Relaxed structures from a DFT study of an O vacancy in amorphous In-Ga oxide (In:Ga = 1:1)

They can include metastable forms and reference structures, such as a clean host or a free molecule. Learned potentials proposed many of the starting structures, and made any amorphous part.

A periodic cell (Ga36In36O107), relaxed in HSE06:
179
Lattice="13.2056 0 0 0 13.2056 0 0 0 13.2056" pbc="T T T"
Ga 1.895 6.437 0.192
In 10.742 4.618 0.547
In 1.085 3.263 0.634
O 6.394 8.509 0.608
Ga 12.553 8.652 0.609
O 7.213 3.296 0.664
O 4.513 3.229 0.86
O 9.234 6.317 0.912
Ga 5.935 4.56 0.992
In 6.59 12.788 0.987
O 2.913 7.67 1.071
Ga 2.383 9.423 1.072
O 9.762 2.675 1.237
O 1.706 11.817 1.443
O 1.616 5.142 1.483
O 11.8 11.127 1.469
O 4.581 0.113 1.555
In 11.398 1.501 1.686
O 0.627 9.382 1.704
Ga 7.47 9.522 1.727
O 7.771 11.322 1.817
O 2.218 1.844 1.854
O 5.144 5.956 1.889
O 9.286 9.269 1.892
Ga 4.053 1.864 2.038
In 4.83 8.037 2.012
Ga 9.947 7.577 2.056
O 11.761 7.913 2.099
O 3.761 9.927 2.178
O 12.98 2.725 2.379
In 9.804 11.308 2.431
In 8.056 2.602 2.468
Ga 0.176 11.526 2.453
O 10.181 0.143 2.708
O 6.997 0.867 2.701
In 3.644 11.879 2.726
O 12.927 0.072 2.948
O 6.804 4.391 3.005
Ga 0.924 1.466 3.113
O 6.505 8.877 3.143
In 12.031 4.697 3.242
In 2.272 5.77 3.441
Ga 12.979 8.651 3.429
Ga 5.335 5.539 3.685
O 9.431 6.962 3.691
O 4.528 1.87 3.833
O 3.972 7.148 3.807
O 0.88 7.305 3.921
O 0.238 10.482 4.017
O 9.182 3.336 4.062
O 3.848 4.517 4.111
In 8.354 5.254 4.104
Ga 5.931 0.672 4.202
O 2.286 12.34 4.23
O 5.09 12.195 4.332
In 11.239 0.095 4.514
O 0.667 4.655 4.485
O 10.381 11.174 4.53
O 1.481 1.773 4.808
O 11.731 2.282 4.797
O 6.589 6.529 4.762
Ga 7.045 8.362 4.791
O 11.723 8.729 4.851
O 11.478 5.783 5.106
Ga 10.255 7.591 5.268
O 7.596 11.657 5.313
Ga 4.262 3.173 5.362
O 8.688 8.872 5.421
Ga 2.599 0.486 5.499
Ga 10.004 2.513 5.461
Ga 1.529 11.049 5.474
In 3.905 8.053 5.645
Ga 11.964 10.492 5.639
O 9.578 0.73 5.662
In 0.197 6.444 5.744
Ga 5.84 11.118 5.654
O 6.703 1.155 5.79
In 0.188 3.107 5.846
O 5.713 9.252 5.764
O 12.511 12.387 5.807
O 5.97 3.797 5.873
Ga 9.089 10.629 5.869
O 2.784 9.755 5.978
O 8.772 5.524 6.059
O 3.812 1.517 6.345
O 2.308 6.709 6.269
Ga 8.051 0.079 6.462
O 0.303 10.311 6.744
In 6.822 5.667 6.823
O 2.098 12.434 6.795
O 3.253 3.879 6.874
O 10.544 7.349 7.048
O 10.218 3.136 7.136
In 10.594 5.199 7.087
O 4.861 6.638 7.057
O 10.644 10.345 7.076
Ga 6.702 2.673 7.204
O 12.915 4.741 7.411
Ga 3.303 5.624 7.406
O 5.459 11.629 7.401
O 0.247 1.891 7.489
O 0.108 7.654 7.481
O 8.571 11.74 7.553
In 1.675 9.019 7.693
In 13.027 13.09 7.678
O 7.917 1.333 8.018
Ga 3.495 2.332 8.08
O 7.375 7.27 8.109
O 7.303 4.211 8.208
In 3.584 12.044 8.245
O 11 0.026 8.392
O 5.304 2.522 8.439
In 11.463 8.607 8.385
O 3.521 8.7 8.637
Ga 10.233 11.574 8.589
In 5.483 7.97 8.742
In 9.847 1.799 8.772
In 0.526 6.171 8.946
In 6.992 11.279 8.918
O 10.094 5.693 9.031
O 3.49 0.675 9.14
In 13.144 3.189 9.11
O 2.576 5.766 9.075
Ga 8.779 6.999 9.235
O 0.844 12.43 9.333
O 2.227 2.908 9.352
O 9.718 8.521 9.573
O 11.551 10.528 9.608
O 1.173 9.596 9.721
O 11.063 3.257 9.775
O 6.342 9.568 9.794
In 6.104 1.443 9.945
O 12.484 7.489 9.897
O 5.415 6.331 9.977
In 6.549 4.638 10.116
Ga 0.063 10.99 10.147
O 3.783 11.195 10.102
O 8.934 11.433 10.088
O 6.331 12.682 10.225
In 1.826 0.994 10.423
O 0.536 4.725 10.425
O 13.104 1.59 10.458
Ga 2.457 4.428 10.571
Ga 10.145 4.82 10.632
In 3.034 9.344 10.633
O 7.339 2.859 10.722
O 8.296 5.911 10.782
O 9.714 1.068 10.87
O 4.437 4.112 10.98
In 9.87 9.706 11.242
In 4.556 12.506 11.511
Ga 8.995 12.696 11.488
In 11.51 2.108 11.625
Ga 4.585 6.349 11.613
Ga 12.159 7.178 11.607
O 4.492 8.258 11.649
O 4.99 1.329 11.763
O 11.055 5.82 11.938
O 2.802 5.904 11.908
In 6.178 9.526 11.914
O 9.83 3.656 12.044
O 8.172 8.814 12.019
O 13.175 11.436 12.004
O 2.553 13.082 12.011
O 2.26 2.967 12.111
Ga 4.112 2.836 12.273
In 8.328 2.346 12.447
O 11.451 8.782 12.368
O 10.055 11.471 12.432
O 6.088 5.693 12.621
In 7.873 6.859 12.638
O 2.402 10.103 12.568
O 7.917 0.316 12.758
O 5.69 11.358 12.808
Ga 1.638 11.765 12.798
O 0.319 7.292 12.898
Ga 11.703 11.965 13.009
O 11.779 0.56 13.103
O 12.358 3.323 13.107

A periodic cell (Ga36In36O107), relaxed in r2SCAN:
179
Lattice="13.2056 0 0 0 13.2056 0 0 0 13.2056" pbc="T T T"
O 12.235 3.336 0.003
Ga 1.868 6.441 0.149
In 10.508 4.629 0.491
O 6.365 8.456 0.531
In 1.039 3.272 0.608
Ga 12.56 8.758 0.613
O 4.442 3.193 0.76
O 7.169 3.347 0.754
Ga 5.814 4.545 0.81
O 9.112 6.378 0.866
O 3.014 7.622 0.952
Ga 2.475 9.373 1.028
In 6.612 12.757 1.016
O 9.674 2.563 1.125
O 4.542 0.088 1.44
O 1.627 5.137 1.443
O 11.855 11.068 1.469
O 1.702 11.894 1.466
In 11.362 1.486 1.638
Ga 7.51 9.438 1.632
O 0.726 9.391 1.676
O 2.166 1.856 1.841
O 9.326 9.204 1.804
O 7.771 11.255 1.789
Ga 4.01 1.839 1.981
O 5.415 5.836 2.026
In 4.892 7.928 2.03
Ga 10.005 7.476 2.072
O 11.777 8.014 2.102
O 3.855 9.926 2.096
O 12.943 2.717 2.419
In 9.813 11.21 2.394
In 8.121 2.558 2.543
O 10.792 5.194 2.463
Ga 0.208 11.521 2.475
O 10.167 0.081 2.655
O 6.997 0.839 2.701
In 3.651 11.852 2.711
O 12.91 0.079 2.964
O 6.546 8.854 3.079
Ga 0.924 1.458 3.16
O 7.212 4.28 3.368
In 2.329 5.798 3.391
Ga 12.986 8.647 3.429
In 12.102 4.192 3.717
O 3.805 7.277 3.703
O 4.513 1.868 3.774
Ga 5.679 5.265 3.779
O 9.323 7.192 3.769
O 0.851 7.287 3.917
O 9.643 3.098 3.985
In 9.03 5.146 3.953
O 0.228 10.468 4.017
O 3.957 4.554 4.072
Ga 5.932 0.704 4.209
O 2.268 12.325 4.198
O 5.048 12.252 4.352
In 11.232 0.012 4.459
O 10.365 11.152 4.533
O 0.856 4.663 4.567
Ga 7.06 8.366 4.739
O 1.65 1.782 4.787
O 6.468 6.611 4.832
O 11.746 8.724 4.904
O 12.042 2.406 5.013
O 11.496 5.607 5.195
Ga 4.162 3.175 5.324
Ga 10.14 7.842 5.306
O 7.568 11.779 5.319
Ga 2.704 0.428 5.479
O 8.616 9.006 5.494
Ga 1.534 11.031 5.465
Ga 10.246 2.456 5.593
In 3.969 8.048 5.576
O 9.698 0.7 5.716
O 6.766 1.266 5.742
In 0.161 6.47 5.732
O 5.73 9.297 5.716
Ga 11.969 10.488 5.678
Ga 5.823 11.157 5.675
O 12.522 12.374 5.791
O 5.804 3.838 5.928
O 2.805 9.756 5.915
Ga 9.047 10.744 5.93
O 8.776 5.31 5.966
In 0.713 3.194 6.091
O 3.861 1.534 6.348
O 2.255 6.866 6.373
Ga 8.08 0.147 6.46
In 6.85 5.677 6.725
O 2.98 3.872 6.786
O 0.321 10.3 6.761
O 2.086 12.428 6.773
O 10.434 7.361 7.016
In 10.548 5.203 7.092
O 4.812 6.628 7.057
O 10.636 10.369 7.096
Ga 6.669 2.701 7.189
O 10.311 3.116 7.253
Ga 3.247 5.642 7.388
O 5.381 11.692 7.389
O 13.019 4.732 7.492
O 13.202 7.653 7.492
O 0.407 1.839 7.601
In 1.7 8.906 7.599
O 8.55 11.79 7.587
In 13.046 13.068 7.669
O 7.947 1.375 7.977
O 7.376 7.292 8.022
Ga 3.509 2.278 8.113
O 7.326 4.222 8.149
In 3.497 11.941 8.28
O 11.024 0.03 8.437
In 11.403 8.592 8.389
O 5.315 2.505 8.507
O 3.582 8.903 8.574
Ga 10.195 11.6 8.618
In 5.51 8.032 8.684
In 9.841 1.795 8.84
O 10.093 5.754 9.028
In 0.488 6.2 8.995
O 3.422 0.63 9.102
In 13.078 3.208 9.136
O 2.558 5.796 9.077
In 6.847 11.605 9.063
Ga 8.714 7.012 9.222
O 0.86 12.373 9.346
O 2.241 2.928 9.352
O 9.656 8.537 9.563
O 11.499 10.524 9.65
O 1.173 9.552 9.684
O 6.375 9.694 9.717
In 6.169 1.082 9.836
O 11.025 3.304 9.842
O 5.405 6.319 9.883
O 12.433 7.516 9.938
In 6.406 4.495 10.003
Ga 0.042 10.927 10.13
O 8.906 11.502 10.15
O 3.889 11.264 10.204
In 1.762 0.999 10.372
O 13.04 1.593 10.472
O 0.504 4.73 10.479
Ga 2.414 4.435 10.558
Ga 10.055 4.867 10.622
In 3.031 9.395 10.599
O 7.199 2.709 10.673
O 8.217 5.901 10.742
O 9.727 1.086 10.928
O 4.39 4.097 10.942
In 9.86 9.726 11.238
Ga 4.529 6.369 11.493
O 4.492 8.271 11.54
Ga 9.051 12.714 11.568
O 4.955 1.241 11.681
In 11.466 2.147 11.664
Ga 12.116 7.189 11.652
O 2.759 5.917 11.847
In 6.169 9.549 11.826
In 4.311 12.502 11.811
O 11.007 5.821 11.943
O 9.661 3.696 12.004
O 8.151 8.857 11.999
O 13.138 11.313 12.011
O 2.203 2.943 12.077
O 2.36 13.154 12.083
Ga 4.062 2.762 12.166
In 8.182 2.361 12.446
O 11.419 8.802 12.389
O 10.034 11.467 12.534
O 5.967 5.712 12.558
In 7.773 6.89 12.596
O 2.502 10.197 12.569
O 7.841 0.308 12.716
O 5.77 11.402 12.724
Ga 1.535 11.753 12.845
O 0.308 7.34 12.903
Ga 11.711 11.941 13.026
O 11.879 0.533 13.092

A periodic cell (Ga36In36O107), relaxed in HSE06:
179
Lattice="13.2056 0 0 0 13.2056 0 0 0 13.2056" pbc="T T T"
O 12.246 3.34 0
Ga 1.889 6.436 0.157
In 10.525 4.627 0.491
O 6.362 8.488 0.539
In 1.039 3.288 0.616
Ga 12.574 8.703 0.603
O 7.189 3.388 0.743
O 4.476 3.174 0.758
Ga 5.812 4.558 0.813
O 9.142 6.402 0.853
O 3.024 7.641 0.933
Ga 2.47 9.384 1.017
In 6.609 12.774 0.997
O 9.67 2.568 1.138
O 4.551 0.092 1.469
O 1.647 5.142 1.458
O 11.839 11.097 1.48
O 1.694 11.882 1.456
In 11.345 1.487 1.64
Ga 7.492 9.464 1.65
O 0.719 9.375 1.656
O 9.307 9.228 1.83
O 7.766 11.278 1.779
O 2.163 1.878 1.854
Ga 4.009 1.842 1.988
O 5.394 5.843 2.031
In 4.881 7.935 2.032
Ga 9.991 7.506 2.074
O 11.769 8.013 2.099
O 3.847 9.936 2.085
O 12.924 2.707 2.414
In 9.805 11.225 2.407
In 8.108 2.588 2.537
O 10.788 5.149 2.469
Ga 0.201 11.522 2.471
O 10.183 0.081 2.667
O 6.993 0.87 2.68
In 3.661 11.85 2.712
O 12.918 0.072 2.982
O 6.541 8.842 3.081
Ga 0.912 1.464 3.156
O 7.219 4.319 3.35
In 2.326 5.796 3.418
Ga 12.979 8.641 3.432
In 12.109 4.19 3.719
O 3.781 7.294 3.701
O 4.523 1.883 3.774
Ga 5.68 5.278 3.779
O 9.353 7.179 3.774
O 0.817 7.261 3.926
O 9.591 3.099 4.012
In 9.036 5.146 3.965
O 0.245 10.458 4.003
O 3.965 4.569 4.099
Ga 5.938 0.711 4.195
O 2.296 12.304 4.207
O 5.076 12.249 4.328
In 11.233 0.001 4.463
O 10.358 11.155 4.532
O 0.857 4.641 4.569
Ga 7.04 8.37 4.748
O 1.612 1.761 4.797
O 6.447 6.62 4.849
O 11.727 8.745 4.888
O 12.027 2.413 5.004
O 11.514 5.566 5.224
Ga 4.179 3.175 5.335
Ga 10.133 7.859 5.31
O 7.582 11.774 5.321
Ga 2.68 0.424 5.482
O 8.604 9.003 5.492
Ga 1.547 11.006 5.458
Ga 10.24 2.453 5.59
In 3.965 8.032 5.582
O 9.711 0.696 5.717
O 6.766 1.249 5.739
In 0.168 6.443 5.748
O 5.711 9.309 5.696
Ga 11.966 10.483 5.686
Ga 5.837 11.164 5.659
O 12.504 12.366 5.803
O 5.826 3.826 5.927
O 2.799 9.725 5.933
Ga 9.05 10.74 5.93
O 8.759 5.349 5.968
In 0.68 3.179 6.09
O 3.841 1.529 6.336
O 2.263 6.83 6.357
Ga 8.089 0.149 6.455
In 6.84 5.684 6.737
O 0.325 10.283 6.738
O 3.017 3.861 6.808
O 2.095 12.405 6.767
O 10.465 7.36 7.007
In 10.515 5.208 7.088
O 4.813 6.633 7.068
O 10.628 10.362 7.095
Ga 6.669 2.695 7.195
O 10.297 3.126 7.244
Ga 3.256 5.634 7.391
O 5.404 11.687 7.378
O 13.065 4.718 7.499
O 0.019 7.643 7.493
O 0.378 1.843 7.608
In 1.694 8.913 7.609
O 8.547 11.792 7.586
In 13.013 13.081 7.662
O 7.968 1.391 7.965
Ga 3.509 2.281 8.112
O 7.364 7.286 8.053
O 7.278 4.232 8.162
In 3.537 11.972 8.237
O 11.008 0.023 8.432
In 11.406 8.568 8.401
O 5.321 2.449 8.496
O 3.562 8.844 8.592
Ga 10.188 11.59 8.617
In 5.501 8.026 8.71
In 9.86 1.795 8.829
O 10.06 5.732 9.022
In 0.52 6.19 8.985
O 3.384 0.625 9.076
O 2.572 5.782 9.078
In 6.858 11.606 9.059
In 13.097 3.217 9.154
Ga 8.701 7.001 9.251
O 0.79 12.393 9.339
O 2.25 2.914 9.371
O 9.676 8.505 9.587
O 11.493 10.506 9.637
O 1.172 9.575 9.68
O 6.352 9.714 9.722
In 6.202 1.093 9.848
O 11.036 3.298 9.837
O 5.419 6.326 9.911
O 12.452 7.489 9.925
In 6.405 4.505 10.025
Ga 0.025 10.932 10.129
O 8.907 11.497 10.146
O 3.858 11.272 10.155
In 1.742 0.967 10.341
O 13.056 1.624 10.499
O 0.525 4.738 10.472
Ga 2.431 4.43 10.569
Ga 10.067 4.854 10.623
In 3.028 9.41 10.584
O 7.195 2.722 10.695
O 8.222 5.896 10.768
O 9.739 1.086 10.911
O 4.407 4.087 10.945
In 9.86 9.714 11.242
Ga 4.537 6.405 11.511
O 4.496 8.301 11.527
Ga 12.126 7.169 11.636
Ga 9.061 12.721 11.555
O 4.946 1.236 11.659
In 11.468 2.149 11.667
In 4.314 12.502 11.74
In 6.173 9.562 11.832
O 11.018 5.806 11.936
O 2.783 5.919 11.856
O 9.684 3.682 12.009
O 8.141 8.849 11.982
O 13.135 11.341 12.006
O 2.368 13.139 12.047
O 2.219 2.982 12.11
Ga 4.066 2.758 12.167
O 11.439 8.786 12.376
In 8.19 2.374 12.455
O 10.046 11.463 12.501
O 5.966 5.749 12.581
In 7.782 6.897 12.606
O 2.49 10.196 12.553
O 7.854 0.322 12.709
O 5.761 11.428 12.69
Ga 1.539 11.756 12.835
O 0.309 7.297 12.9
Ga 11.708 11.943 13.031
O 11.837 0.538 13.098
